Relaxed crystal structures

MnH2CPO6 (C2/m), relaxed in r2SCAN+U:
{"group": "C2/m", "cell": {"a": 5.998, "b": 15.052, "c": 5.519, "beta": 111.88}, "sites": [["Mn", "4g", 0, 0.1923, 0], ["H", "8j", 0.2213, 0.4048, 0.3227], ["C", "4i", 0.103, 0, 0.9478], ["P", "4h", 0, 0.329, 0.5], ["O", "8j", 0.1116, 0.2758, 0.7502], ["O", "8j", 0.1786, 0.0744, 0.9106], ["O", "8j", 0.2083, 0.39, 0.4924]]}

MnO (Cmc21), relaxed in r2SCAN+U:
{"group": "Cmc2_1", "cell": {"a": 3.405, "b": 5.696, "c": 27.254}, "sites": [["Mn", "4a", 0, 0.0344, 0], ["Mn", "4a", 0, 0.0387, 0.2002], ["Mn", "4a", 0, 0.3194, 0.8001], ["Mn", "4a", 0, 0.3231, 0.4001], ["Mn", "4a", 0, 0.3926, 0.0998], ["O", "4a", 0, 0.02, 0.2753], ["O", "4a", 0, 0.053, 0.0751], ["O", "4a", 0, 0.3049, 0.4751], ["O", "4a", 0, 0.3375, 0.8752], ["O", "4a", 0, 0.3779, 0.1749]]}

MnO (Cmc21), relaxed in HSE06:
{"group": "Cmc2_1", "cell": {"a": 3.402, "b": 5.675, "c": 27.16}, "sites": [["Mn", "4a", 0, 0.0369, 0], ["Mn", "4a", 0, 0.0431, 0.2001], ["Mn", "4a", 0, 0.3172, 0.8001], ["Mn", "4a", 0, 0.3229, 0.4], ["Mn", "4a", 0, 0.3974, 0.0998], ["O", "4a", 0, 0.0225, 0.2753], ["O", "4a", 0, 0.0573, 0.0752], ["O", "4a", 0, 0.3028, 0.4752], ["O", "4a", 0, 0.3374, 0.8752], ["O", "4a", 0, 0.3824, 0.175]]}
